Relaxed point defects in SiC (P63mc)

Each is one defect in a periodic cell, named by the atoms that it adds and removes. Nearby atoms may have rearranged, and its site needn't be the most stable one. Unless it was free, the lattice is the bulk crystal's, which may come from another functional.

Au in place of one Si atom (AuC54Si53, charge -3), loosely relaxed in r2SCAN:
108
Lattice="9.2355 0 0 4.6178 7.9982 0 0 0 15.1064" pbc="T T T"
Si 4.623 2.65 0.004
Si 6.17 5.329 0.004
Si 9.241 5.317 0.005
Si 12.311 5.329 0.003
Si 7.695 7.994 0.005
Si 10.787 7.994 0.006
C 9.241 1.772 0.283
C 3.081 1.776 0.617
C 6.159 1.775 0.614
C 4.621 4.439 0.618
C 7.697 4.441 0.613
C 10.78 4.44 0.614
C 6.156 7.104 0.618
C 9.239 7.104 0.619
C 12.319 7.103 0.616
Au 9.218 1.796 2.448
Si 3.061 1.759 2.529
Si 6.176 1.755 2.526
Si 4.618 4.443 2.522
Si 7.726 4.438 2.524
Si 10.75 4.441 2.526
Si 6.163 7.133 2.53
Si 9.238 7.106 2.526
Si 12.305 7.131 2.529
C 4.616 0.906 3.13
C 3.077 3.559 3.131
C 6.156 3.558 3.129
C 4.615 6.222 3.132
C 7.684 6.217 3.129
C 10.78 6.219 3.131
C 1.72 0.779 3.227
C 7.501 0.763 3.23
C 9.243 3.796 3.227
Si 1.543 0.89 5.003
Si 4.61 0.888 5.013
Si 7.677 0.886 5.006
Si 3.065 3.56 5.007
Si 6.157 3.561 5.007
Si 9.231 3.583 5.006
Si 4.611 6.237 5.006
Si 7.698 6.236 5.011
Si 10.76 6.235 5.01
C 6.148 5.346 5.65
C 12.304 5.345 5.649
C 3.082 0.007 5.691
C 6.133 0.007 5.694
C 9.227 0.01 5.658
C 4.609 2.679 5.65
C 7.686 2.679 5.655
C 10.767 2.679 5.657
C 9.225 5.361 5.694
Si 3.08 0.004 7.547
Si 6.144 0.004 7.548
Si 9.231 0.009 7.529
Si 4.612 2.671 7.531
Si 7.693 2.672 7.527
Si 10.768 2.672 7.528
Si 6.154 5.341 7.531
Si 9.23 5.348 7.546
Si 12.306 5.341 7.531
C 1.535 0.894 8.183
C 4.614 0.896 8.192
C 7.695 0.894 8.183
C 3.076 3.559 8.176
C 6.154 3.559 8.175
C 9.232 3.557 8.182
C 4.615 6.224 8.176
C 7.69 6.224 8.191
C 10.774 6.223 8.19
Si 1.537 0.889 10.065
Si 4.618 0.887 10.062
Si 7.7 0.889 10.064
Si 9.236 3.55 10.063
Si 3.079 3.553 10.058
Si 6.158 3.553 10.058
Si 4.618 6.221 10.059
Si 7.698 6.22 10.062
Si 10.775 6.22 10.062
C 3.086 1.771 10.683
C 6.156 1.771 10.683
C 9.238 1.773 10.701
C 4.621 4.439 10.692
C 7.699 4.444 10.683
C 10.778 4.444 10.683
C 6.164 7.102 10.683
C 9.238 7.105 10.693
C 12.313 7.102 10.684
Si 3.088 1.774 12.573
Si 6.16 1.775 12.575
Si 9.242 1.768 12.625
Si 4.624 4.435 12.587
Si 7.696 4.434 12.575
Si 10.787 4.434 12.574
Si 6.16 7.095 12.573
Si 9.242 7.1 12.588
Si 12.325 7.096 12.575
C 1.581 2.672 13.162
C 4.626 2.654 13.2
C 7.674 2.671 13.166
C 3.087 5.32 13.2
C 6.165 5.32 13.2
C 9.244 5.316 13.199
C 4.627 7.947 13.161
C 7.703 7.987 13.2
C 10.786 7.987 13.2
Si 0.004 0.002 15.086
Si 1.535 2.655 15.087
Si 7.713 2.653 15.093

Au in place of one Si atom (AuC54Si53, charge -2, atomic moments summing to 0.6 μB), relaxed in r2SCAN:
108
Lattice="9.2355 0 0 4.6178 7.9982 0 0 0 15.1064" pbc="T T T"
Si 4.619 2.654 0.005
Si 6.166 5.33 0.004
Si 9.24 5.321 0.002
Si 12.31 5.329 0
Si 7.692 7.995 0.005
Si 10.783 7.992 0.003
C 9.228 1.78 0.315
C 3.071 1.78 0.624
C 6.16 1.777 0.621
C 4.619 4.44 0.623
C 7.697 4.441 0.62
C 10.777 4.443 0.619
C 6.151 7.11 0.625
C 9.235 7.108 0.626
C 12.316 7.103 0.62
Si 3.069 1.781 2.523
Si 6.17 1.762 2.52
Au 9.227 1.782 2.473
Si 4.623 4.438 2.52
Si 7.726 4.45 2.524
Si 10.758 4.455 2.525
Si 6.154 7.11 2.526
Si 9.24 7.101 2.525
Si 12.305 7.108 2.524
C 4.613 0.893 3.146
C 3.078 3.564 3.14
C 6.166 3.555 3.136
C 4.614 6.214 3.143
C 7.688 6.226 3.142
C 10.779 6.222 3.139
C 7.524 0.748 3.234
C 9.26 3.787 3.226
C 1.71 0.777 3.253
Si 1.544 0.889 5.05
Si 4.614 0.888 5.036
Si 7.684 0.882 5.032
Si 3.07 3.561 5.022
Si 6.163 3.557 5.021
Si 9.238 3.583 5.02
Si 4.613 6.231 5.023
Si 7.7 6.232 5.029
Si 10.763 6.233 5.022
C 3.085 0.005 5.696
C 6.137 0.006 5.696
C 9.229 0.005 5.671
C 4.613 2.678 5.657
C 7.694 2.676 5.66
C 10.77 2.68 5.667
C 6.152 5.342 5.657
C 12.306 5.344 5.658
C 9.228 5.359 5.697
Si 9.23 0.005 7.548
Si 4.614 2.671 7.544
Si 7.694 2.672 7.539
Si 10.771 2.675 7.544
Si 6.155 5.339 7.544
Si 12.307 5.34 7.544
Si 3.082 0.003 7.559
Si 6.145 0.003 7.557
Si 9.231 5.348 7.556
C 1.537 0.893 8.187
C 4.615 0.896 8.196
C 7.694 0.893 8.187
C 3.078 3.559 8.184
C 6.155 3.559 8.182
C 9.233 3.559 8.186
C 4.615 6.222 8.185
C 7.691 6.224 8.195
C 10.774 6.224 8.194
Si 1.537 0.889 10.07
Si 4.618 0.888 10.068
Si 7.698 0.89 10.07
Si 3.078 3.554 10.067
Si 6.158 3.554 10.066
Si 9.235 3.552 10.068
Si 4.618 6.22 10.068
Si 7.696 6.22 10.068
Si 10.774 6.221 10.068
C 3.085 1.771 10.689
C 6.154 1.771 10.689
C 9.237 1.774 10.699
C 4.621 4.439 10.697
C 7.698 4.445 10.688
C 10.776 4.444 10.689
C 6.164 7.103 10.689
C 9.237 7.106 10.698
C 12.311 7.103 10.689
Si 3.085 1.775 12.577
Si 6.157 1.775 12.576
Si 9.239 1.768 12.61
Si 4.622 4.436 12.59
Si 7.694 4.437 12.576
Si 10.784 4.436 12.577
Si 6.157 7.097 12.577
Si 9.24 7.102 12.59
Si 12.322 7.097 12.577
C 1.571 2.67 13.167
C 4.623 2.654 13.207
C 7.675 2.67 13.165
C 3.085 5.32 13.204
C 6.164 5.321 13.207
C 9.242 5.318 13.203
C 4.624 7.955 13.169
C 7.7 7.988 13.206
C 10.784 7.988 13.204
Si 9.231 0.004 15.081
Si 7.703 2.662 15.069
Si 10.763 2.665 15.077

Au in place of one Si atom (AuC54Si53, atomic moments summing to 0.6 μB), loosely relaxed in r2SCAN:
108
Lattice="9.2355 0 0 4.6178 7.9982 0 0 0 15.1064" pbc="T T T"
C 9.221 1.801 0.39
C 3.063 1.781 0.625
C 6.155 1.778 0.619
C 4.615 4.441 0.622
C 7.69 4.453 0.617
C 10.777 4.455 0.618
C 6.147 7.115 0.629
C 9.23 7.11 0.627
C 12.309 7.103 0.625
Si 3.082 1.799 2.507
Si 6.151 1.777 2.501
Au 9.226 1.776 2.518
Si 4.623 4.43 2.511
Si 7.699 4.463 2.503
Si 10.78 4.471 2.507
Si 6.147 7.071 2.516
Si 9.237 7.095 2.515
Si 12.298 7.065 2.514
C 6.168 3.549 3.136
C 3.076 3.562 3.14
C 4.61 6.201 3.145
C 7.693 6.226 3.148
C 10.77 6.219 3.143
C 7.538 0.725 3.225
C 4.612 0.877 3.154
C 9.265 3.777 3.19
C 1.691 0.767 3.251
Si 4.613 0.886 5.049
Si 3.074 3.555 5.03
Si 6.16 3.551 5.027
Si 9.239 3.572 5.042
Si 4.613 6.214 5.032
Si 7.694 6.221 5.038
Si 10.766 6.221 5.029
Si 1.543 0.877 5.089
Si 7.681 0.866 5.067
C 4.613 2.671 5.655
C 7.696 2.664 5.651
C 10.77 2.671 5.662
C 6.152 5.333 5.656
C 12.304 5.336 5.657
C 9.228 5.35 5.68
C 7.703 7.993 5.688
C 10.751 7.991 5.687
C 13.845 7.99 5.672
Si 4.613 2.668 7.549
Si 7.694 2.666 7.548
Si 10.769 2.671 7.554
Si 6.153 5.332 7.55
Si 9.229 5.339 7.562
Si 12.307 5.334 7.55
Si 7.697 7.996 7.567
Si 10.763 7.996 7.565
Si 13.846 7.993 7.56
C 1.535 0.887 8.183
C 4.613 0.891 8.191
C 7.692 0.887 8.183
C 3.076 3.554 8.18
C 6.155 3.552 8.178
C 9.231 3.554 8.182
C 4.614 6.215 8.184
C 7.69 6.219 8.191
C 10.772 6.218 8.19
Si 1.536 0.887 10.069
Si 4.615 0.888 10.069
Si 7.693 0.887 10.068
Si 3.076 3.552 10.066
Si 6.155 3.551 10.065
Si 9.232 3.553 10.067
Si 4.615 6.217 10.069
Si 7.693 6.218 10.069
Si 10.771 6.219 10.069
C 3.079 1.771 10.691
C 6.153 1.771 10.691
C 9.234 1.773 10.69
C 4.618 4.437 10.693
C 7.694 4.442 10.69
C 10.774 4.441 10.689
C 6.157 7.105 10.691
C 9.234 7.106 10.696
C 12.312 7.104 10.69
Si 3.081 1.772 12.574
Si 6.152 1.771 12.572
Si 9.235 1.774 12.579
Si 4.618 4.437 12.578
Si 7.693 4.443 12.572
Si 10.777 4.443 12.571
Si 6.157 7.103 12.575
Si 9.235 7.104 12.583
Si 12.312 7.102 12.574
C 1.553 2.666 13.177
C 4.619 2.655 13.207
C 7.684 2.666 13.175
C 3.083 5.324 13.2
C 6.158 5.325 13.204
C 9.238 5.323 13.202
C 4.618 7.98 13.182
C 7.696 7.99 13.209
C 10.778 7.989 13.206
Si 4.614 2.661 15.098
Si 7.674 2.687 15.06
Si 10.781 2.691 15.067
Si 3.078 5.33 15.089
Si 6.154 5.334 15.095
Si 9.236 5.331 15.095
Si 7.691 7.996 15.103
Si 10.775 7.992 15.099
Si 13.842 7.982 15.08

Au in place of one Si atom (AuC54Si53, charge +2, atomic moments summing to 0.6 μB), relaxed in r2SCAN:
108
Lattice="9.2355 0 0 4.6178 7.9982 0 0 0 15.1064" pbc="T T T"
C 9.244 1.789 0.427
C 3.086 1.781 0.613
C 6.163 1.779 0.613
C 4.626 4.445 0.616
C 7.702 4.454 0.613
C 10.784 4.456 0.615
C 6.164 7.11 0.618
C 9.241 7.113 0.62
C 12.317 7.108 0.62
Si 3.119 1.821 2.48
Si 6.132 1.812 2.481
Au 9.239 1.771 2.526
Si 4.624 4.445 2.5
Si 7.668 4.469 2.486
Si 10.81 4.483 2.493
Si 6.158 7.055 2.489
Si 9.247 7.101 2.497
Si 12.304 7.059 2.497
C 3.082 3.567 3.137
C 6.161 3.563 3.135
C 4.618 6.219 3.139
C 7.712 6.229 3.149
C 10.772 6.227 3.145
C 1.716 0.779 3.215
C 7.535 0.765 3.209
C 4.623 0.875 3.154
C 9.254 3.767 3.186
Si 3.085 3.564 5.033
Si 6.158 3.562 5.032
Si 4.62 6.219 5.034
Si 7.695 6.224 5.041
Si 10.78 6.224 5.032
Si 1.547 0.889 5.101
Si 4.62 0.899 5.051
Si 7.689 0.887 5.091
Si 9.238 3.569 5.077
C 3.092 -0.001 5.67
C 9.234 0.002 5.658
C 4.619 2.678 5.65
C 7.696 2.676 5.65
C 10.777 2.678 5.653
C 6.157 5.34 5.651
C 12.314 5.342 5.651
C 9.237 5.359 5.663
C 10.759 7.995 5.669
Si 0.002 0 7.562
Si 3.084 0.004 7.569
Si 6.156 0.004 7.568
Si 1.544 2.676 7.559
Si 4.621 2.674 7.551
Si 7.697 2.674 7.556
Si 6.159 5.337 7.551
Si 9.238 5.341 7.565
Si 12.317 5.338 7.551
C 1.543 0.893 8.175
C 4.622 0.895 8.179
C 7.7 0.892 8.175
C 3.084 3.559 8.173
C 6.161 3.559 8.172
C 9.24 3.559 8.174
C 4.622 6.222 8.175
C 7.699 6.223 8.18
C 10.782 6.223 8.18
Si 1.547 0.89 10.064
Si 4.624 0.891 10.065
Si 7.701 0.89 10.063
Si 3.087 3.557 10.061
Si 6.163 3.556 10.061
Si 9.242 3.558 10.062
Si 4.625 6.22 10.062
Si 7.704 6.223 10.065
Si 10.78 6.223 10.065
C 3.087 1.777 10.685
C 6.166 1.777 10.685
C 9.244 1.777 10.68
C 4.627 4.441 10.685
C 7.705 4.441 10.685
C 10.784 4.442 10.684
C 6.165 7.109 10.685
C 9.244 7.109 10.688
C 12.324 7.108 10.685
Si 3.096 1.769 12.564
Si 6.161 1.769 12.563
Si 9.247 1.776 12.557
Si 4.629 4.44 12.563
Si 7.709 4.451 12.562
Si 10.786 4.452 12.563
Si 6.177 7.103 12.564
Si 9.245 7.108 12.569
Si 12.316 7.103 12.565
C 1.554 2.664 13.176
C 4.631 2.659 13.195
C 7.709 2.663 13.177
C 3.094 5.326 13.195
C 6.17 5.326 13.195
C 9.249 5.328 13.197
C 4.63 7.992 13.179
C 7.709 7.992 13.201
C 10.787 7.991 13.2
Si 1.59 2.703 15.059
Si 4.627 2.671 15.073
Si 7.662 2.698 15.056
Si 3.092 5.331 15.074
Si 6.162 5.33 15.073
Si 9.246 5.338 15.078
Si 4.622 7.947 15.067
Si 7.707 7.996 15.082
Si 10.781 7.993 15.081

Cr in place of one Si atom (C54CrSi53, atomic moments summing to 1.8 μB), relaxed in r2SCAN:
108
Lattice="9.2355 0 0 4.6178 7.9982 0 0 0 15.1064" pbc="T T T"
Cr 4.634 7.981 0.001
C 3.082 1.777 0.625
C 6.153 1.78 0.625
C 9.236 1.826 0.647
C 4.62 4.444 0.624
C 7.701 4.439 0.629
C 10.777 4.44 0.627
C 6.214 7.077 0.65
C 9.241 7.106 0.629
C 12.268 7.083 0.647
Si 3.078 1.779 2.514
Si 6.157 1.779 2.513
Si 9.233 1.779 2.523
Si 4.618 4.446 2.513
Si 7.698 4.443 2.517
Si 10.774 4.445 2.514
Si 6.161 7.111 2.532
Si 9.237 7.111 2.519
Si 12.311 7.115 2.526
C 1.537 0.895 3.147
C 4.616 0.895 3.141
C 3.077 3.56 3.141
C 6.154 3.559 3.141
C 9.235 3.563 3.149
C 4.615 6.226 3.145
C 10.771 6.221 3.149
C 7.692 0.896 3.151
C 7.699 6.222 3.151
Si 1.536 0.897 5.034
Si 4.613 0.896 5.03
Si 7.69 0.898 5.036
Si 3.074 3.563 5.03
Si 6.153 3.564 5.03
Si 9.232 3.564 5.035
Si 4.614 6.229 5.033
Si 7.694 6.227 5.036
Si 10.769 6.228 5.035
C 3.073 0.012 5.658
C 6.149 0.012 5.659
C 9.228 0.013 5.657
C 4.611 2.678 5.654
C 7.689 2.679 5.658
C 10.769 2.678 5.657
C 6.15 5.344 5.657
C 9.23 5.343 5.661
C 12.308 5.344 5.656
Si 3.075 0.007 7.549
Si 6.153 0.008 7.55
Si 9.232 0.008 7.55
Si 4.614 2.673 7.547
Si 7.692 2.674 7.55
Si 10.771 2.674 7.549
Si 6.154 5.34 7.549
Si 9.231 5.34 7.549
Si 12.311 5.34 7.548
C 1.538 0.893 8.179
C 4.616 0.894 8.181
C 7.694 0.894 8.18
C 3.077 3.559 8.178
C 6.154 3.56 8.18
C 9.234 3.56 8.178
C 4.616 6.225 8.179
C 7.695 6.225 8.179
C 10.773 6.225 8.178
Si 1.541 0.888 10.066
Si 4.619 0.888 10.067
Si 7.698 0.889 10.067
Si 3.079 3.555 10.065
Si 6.159 3.555 10.067
Si 9.237 3.556 10.064
Si 4.62 6.221 10.066
Si 7.699 6.22 10.064
Si 10.775 6.22 10.064
C 3.082 1.775 10.693
C 6.16 1.775 10.693
C 9.24 1.778 10.689
C 4.621 4.44 10.692
C 7.701 4.44 10.692
C 10.778 4.44 10.692
C 6.165 7.104 10.688
C 9.24 7.105 10.692
C 12.315 7.104 10.688
Si 3.084 1.772 12.58
Si 6.163 1.772 12.579
Si 9.241 1.777 12.579
Si 4.623 4.437 12.579
Si 7.703 4.436 12.58
Si 10.779 4.437 12.579
Si 6.17 7.099 12.577
Si 9.243 7.103 12.579
Si 12.314 7.101 12.578
C 1.547 2.658 13.206
C 4.626 2.656 13.206
C 7.703 2.657 13.208
C 3.085 5.32 13.204
C 6.168 5.318 13.204
C 9.243 5.322 13.207
C 4.628 7.986 13.151
C 7.709 7.989 13.203
C 10.781 7.989 13.206
Si 3.092 0.002 15.092
Si 6.16 0.004 15.097
Si 1.547 2.667 15.1
Si 4.619 2.664 15.099
Si 7.696 2.66 15.1
Si 3.076 5.319 15.097
Si 6.166 5.316 15.094
Si 9.241 5.325 15.1

Cr in place of one Si atom (C54CrSi53, charge -2, atomic moments summing to 2.8 μB), loosely relaxed in r2SCAN:
108
Lattice="9.2355 0 0 4.6178 7.9982 0 0 0 15.1064" pbc="T T T"
Si 9.229 0.009 0.004
Si 4.616 2.657 0.004
Si 3.076 5.328 0.001
Si 6.163 5.331 0.005
Si 9.239 5.322 0.005
Si 7.692 7.995 0.009
Si 10.781 7.992 0.005
C 9.22 1.783 0.469
C 3.072 1.781 0.626
C 6.154 1.778 0.618
C 4.619 4.441 0.623
C 7.694 4.441 0.619
C 10.779 4.444 0.621
C 6.151 7.107 0.626
C 9.234 7.107 0.627
C 12.312 7.1 0.618
Si 3.065 1.775 2.528
Si 6.17 1.763 2.517
Cr 9.245 1.756 2.506
Si 4.622 4.444 2.52
Si 7.724 4.442 2.519
Si 10.757 4.444 2.522
Si 6.152 7.126 2.528
Si 9.24 7.102 2.524
Si 12.313 7.126 2.518
C 4.615 0.893 3.141
C 3.08 3.565 3.137
C 6.162 3.557 3.131
C 4.614 6.22 3.141
C 7.69 6.222 3.14
C 10.781 6.222 3.136
C 1.627 0.836 3.207
C 7.608 0.82 3.178
C 9.253 3.669 3.174
Si 1.538 0.898 5.022
Si 4.613 0.89 5.029
Si 7.696 0.893 5.007
Si 3.07 3.563 5.019
Si 6.161 3.559 5.016
Si 9.24 3.564 5.002
Si 4.613 6.234 5.019
Si 7.697 6.233 5.024
Si 10.765 6.232 5.017
C 3.079 0.009 5.683
C 6.146 0.011 5.676
C 9.23 0.009 5.665
C 4.613 2.679 5.654
C 7.694 2.679 5.658
C 10.772 2.682 5.667
C 6.15 5.344 5.655
C 12.306 5.346 5.656
C 9.227 5.351 5.678
Si 6.15 0.006 7.547
Si 9.231 0.006 7.542
Si 4.614 2.672 7.541
Si 7.694 2.674 7.536
Si 10.771 2.675 7.542
Si 6.154 5.34 7.541
Si 9.231 5.345 7.547
Si 12.308 5.341 7.542
Si 3.079 0.005 7.551
C 1.538 0.893 8.186
C 4.616 0.894 8.191
C 7.695 0.894 8.185
C 3.078 3.559 8.184
C 6.155 3.558 8.182
C 9.233 3.559 8.186
C 4.616 6.223 8.185
C 7.692 6.224 8.191
C 10.774 6.225 8.189
Si 1.538 0.888 10.069
Si 4.619 0.888 10.069
Si 7.698 0.889 10.068
Si 3.079 3.554 10.068
Si 6.159 3.554 10.067
Si 9.235 3.552 10.068
Si 4.618 6.221 10.069
Si 7.697 6.22 10.069
Si 10.775 6.22 10.068
C 3.082 1.772 10.694
C 6.157 1.771 10.692
C 9.238 1.773 10.701
C 4.621 4.44 10.698
C 7.699 4.442 10.693
C 10.777 4.441 10.693
C 6.162 7.105 10.695
C 9.237 7.105 10.698
C 12.314 7.105 10.695
Si 3.083 1.771 12.584
Si 6.157 1.772 12.582
Si 9.237 1.766 12.604
Si 4.622 4.435 12.589
Si 7.696 4.434 12.583
Si 10.781 4.432 12.585
Si 6.157 7.098 12.586
Si 9.239 7.101 12.591
Si 12.322 7.098 12.586
C 1.558 2.659 13.188
C 4.622 2.654 13.208
C 7.686 2.662 13.183
C 3.085 5.317 13.204
C 6.163 5.319 13.208
C 9.242 5.318 13.206
C 4.625 7.967 13.191
C 7.701 7.986 13.21
C 10.782 7.986 13.207
Si 7.705 2.659 15.09
Si 10.756 2.662 15.101

Cr in place of one Si atom (C54CrSi53, charge -1, atomic moments summing to 2.4 μB), relaxed in r2SCAN:
108
Lattice="9.2355 0 0 4.6178 7.9982 0 0 0 15.1064" pbc="T T T"
C 3.081 1.774 0.634
C 6.155 1.773 0.636
C 9.238 1.774 0.617
C 4.619 4.442 0.622
C 7.698 4.447 0.637
C 10.775 4.449 0.636
C 6.161 7.107 0.632
C 9.235 7.11 0.628
C 12.31 7.106 0.633
Si 3.078 1.779 2.512
Si 6.154 1.778 2.514
Si 9.234 1.779 2.503
Si 4.616 4.446 2.506
Si 7.695 4.449 2.514
Si 10.773 4.449 2.512
Si 6.157 7.112 2.51
Si 9.234 7.113 2.511
Si 12.311 7.112 2.511
C 1.535 0.895 3.141
C 4.614 0.895 3.146
C 7.694 0.895 3.142
C 3.076 3.561 3.142
C 6.153 3.561 3.143
C 9.232 3.56 3.142
C 4.614 6.226 3.141
C 7.693 6.228 3.145
C 10.77 6.228 3.145
Si 1.534 0.898 5.029
Si 4.612 0.897 5.029
Si 7.691 0.898 5.029
Si 3.074 3.564 5.029
Si 6.152 3.564 5.03
Si 9.23 3.564 5.029
Si 4.613 6.229 5.028
Si 7.692 6.231 5.028
Si 10.769 6.231 5.028
C 3.072 0.012 5.653
C 6.148 0.012 5.652
C 9.228 0.012 5.652
C 4.61 2.678 5.657
C 7.688 2.679 5.655
C 10.767 2.68 5.653
C 6.15 5.345 5.656
C 9.228 5.347 5.651
C 12.306 5.345 5.655
Si 3.076 0.006 7.546
Si 6.152 0.007 7.547
Si 9.231 0.008 7.549
Si 9.231 5.34 7.546
Si 4.614 2.672 7.553
Si 7.694 2.672 7.552
Si 10.769 2.673 7.551
Si 6.154 5.339 7.552
Si 12.309 5.339 7.552
C 1.543 0.888 8.166
C 4.616 0.89 8.179
C 7.688 0.888 8.169
C 3.076 3.557 8.181
C 6.156 3.557 8.183
C 9.234 3.567 8.17
C 4.616 6.224 8.18
C 7.696 6.225 8.178
C 10.771 6.225 8.177
Si 1.536 0.883 10.061
Si 4.622 0.887 10.073
Si 7.711 0.881 10.07
Si 6.164 3.549 10.078
Si 9.243 3.541 10.078
Si 3.078 3.552 10.075
Si 4.619 6.219 10.075
Si 7.698 6.215 10.071
Si 10.78 6.215 10.07
C 9.244 1.762 10.61
C 3.083 1.767 10.692
C 6.165 1.765 10.694
C 4.624 4.435 10.696
C 7.705 4.437 10.694
C 10.78 4.44 10.693
C 6.165 7.099 10.691
C 9.24 7.102 10.694
C 12.315 7.097 10.691
Si 3.08 1.773 12.585
Si 6.171 1.767 12.586
Cr 9.245 1.767 12.607
Si 4.621 4.442 12.589
Si 7.707 4.432 12.588
Si 10.781 4.432 12.587
Si 6.152 7.095 12.585
Si 9.24 7.103 12.587
Si 12.328 7.096 12.585
C 1.631 2.724 13.243
C 4.626 2.652 13.206
C 7.629 2.709 13.245
C 3.079 5.324 13.201
C 6.171 5.322 13.203
C 9.245 5.327 13.21
C 4.616 7.867 13.238
C 7.702 7.986 13.205
C 10.781 7.983 13.207
Si 1.552 2.673 15.093
Si 4.621 2.658 15.095
Si 7.69 2.67 15.101
Si 3.079 5.329 15.085
Si 6.163 5.329 15.09
Si 9.239 5.328 15.098
Si 4.618 7.978 15.087
Si 7.697 7.995 15.096
Si 10.779 7.994 15.097

Cr in place of one Si atom (C54CrSi53, charge +2), loosely relaxed in r2SCAN:
108
Lattice="9.2355 0 0 4.6178 7.9982 0 0 0 15.1064" pbc="T T T"
C 3.085 1.773 0.623
C 6.155 1.772 0.624
C 4.619 4.44 0.624
C 7.698 4.443 0.626
C 10.779 4.444 0.624
C 6.162 7.101 0.625
C 9.238 7.106 0.628
C 12.313 7.101 0.624
C 9.24 1.768 0.66
Si 3.102 1.807 2.491
Si 6.133 1.81 2.492
Cr 9.24 1.774 2.52
Si 4.614 4.448 2.505
Si 7.657 4.449 2.494
Si 10.808 4.454 2.492
Si 6.148 7.074 2.492
Si 9.236 7.109 2.505
Si 12.32 7.078 2.491
C 1.538 0.9 3.134
C 4.617 0.89 3.142
C 7.7 0.92 3.136
C 9.22 3.529 3.141
C 3.078 3.562 3.144
C 6.147 3.563 3.146
C 4.613 6.224 3.142
C 7.698 6.223 3.142
C 10.769 6.225 3.141
Si 4.613 0.901 5.039
Si 3.078 3.564 5.041
Si 6.147 3.566 5.043
Si 4.613 6.224 5.041
Si 7.687 6.225 5.037
Si 10.774 6.226 5.034
Si 1.528 0.9 5.082
Si 7.699 0.906 5.082
Si 9.227 3.549 5.084
C 3.072 0.01 5.649
C 6.151 0.01 5.645
C 9.23 5.342 5.643
C 9.227 0.009 5.661
C 4.61 2.677 5.654
C 7.683 2.68 5.666
C 10.77 2.679 5.661
C 6.149 5.344 5.653
C 12.307 5.344 5.651
Si 3.074 0.007 7.56
Si 6.154 0.007 7.559
Si 9.231 0.004 7.569
Si 4.614 2.674 7.555
Si 7.689 2.674 7.572
Si 10.773 2.674 7.568
Si 6.152 5.339 7.554
Si 9.232 5.337 7.558
Si 12.311 5.339 7.552
C 1.538 0.892 8.181
C 4.616 0.893 8.175
C 7.693 0.892 8.183
C 3.078 3.56 8.179
C 6.152 3.56 8.181
C 9.233 3.559 8.182
C 4.615 6.223 8.179
C 7.694 6.223 8.175
C 10.773 6.224 8.174
Si 1.54 0.888 10.073
Si 4.619 0.887 10.069
Si 7.697 0.888 10.074
Si 3.079 3.554 10.068
Si 6.157 3.554 10.07
Si 9.236 3.554 10.073
Si 4.618 6.221 10.069
Si 7.698 6.221 10.068
Si 10.774 6.22 10.067
C 3.08 1.774 10.695
C 6.161 1.774 10.696
C 9.239 1.773 10.7
C 4.62 4.44 10.69
C 7.699 4.439 10.694
C 10.778 4.439 10.694
C 6.159 7.106 10.696
C 9.238 7.105 10.694
C 12.317 7.105 10.694
Si 3.086 1.764 12.576
Si 6.161 1.764 12.577
Si 9.241 1.769 12.579
Si 4.623 4.436 12.569
Si 7.705 4.44 12.575
Si 10.777 4.44 12.576
Si 6.167 7.103 12.578
Si 9.24 7.103 12.576
Si 12.314 7.102 12.576
C 1.543 2.654 13.216
C 4.626 2.656 13.203
C 7.707 2.654 13.216
C 3.086 5.32 13.202
C 6.164 5.32 13.204
C 9.243 5.322 13.209
C 4.624 7.991 13.218
C 7.704 7.987 13.212
C 10.781 7.986 13.21
Si 1.578 2.681 15.092
Si 4.622 2.667 15.079
Si 7.665 2.68 15.091
Si 3.087 5.322 15.079
Si 6.157 5.321 15.081
Si 9.239 5.332 15.089
Si 4.621 7.95 15.095
Si 7.705 7.988 15.091
Si 10.774 7.988 15.089
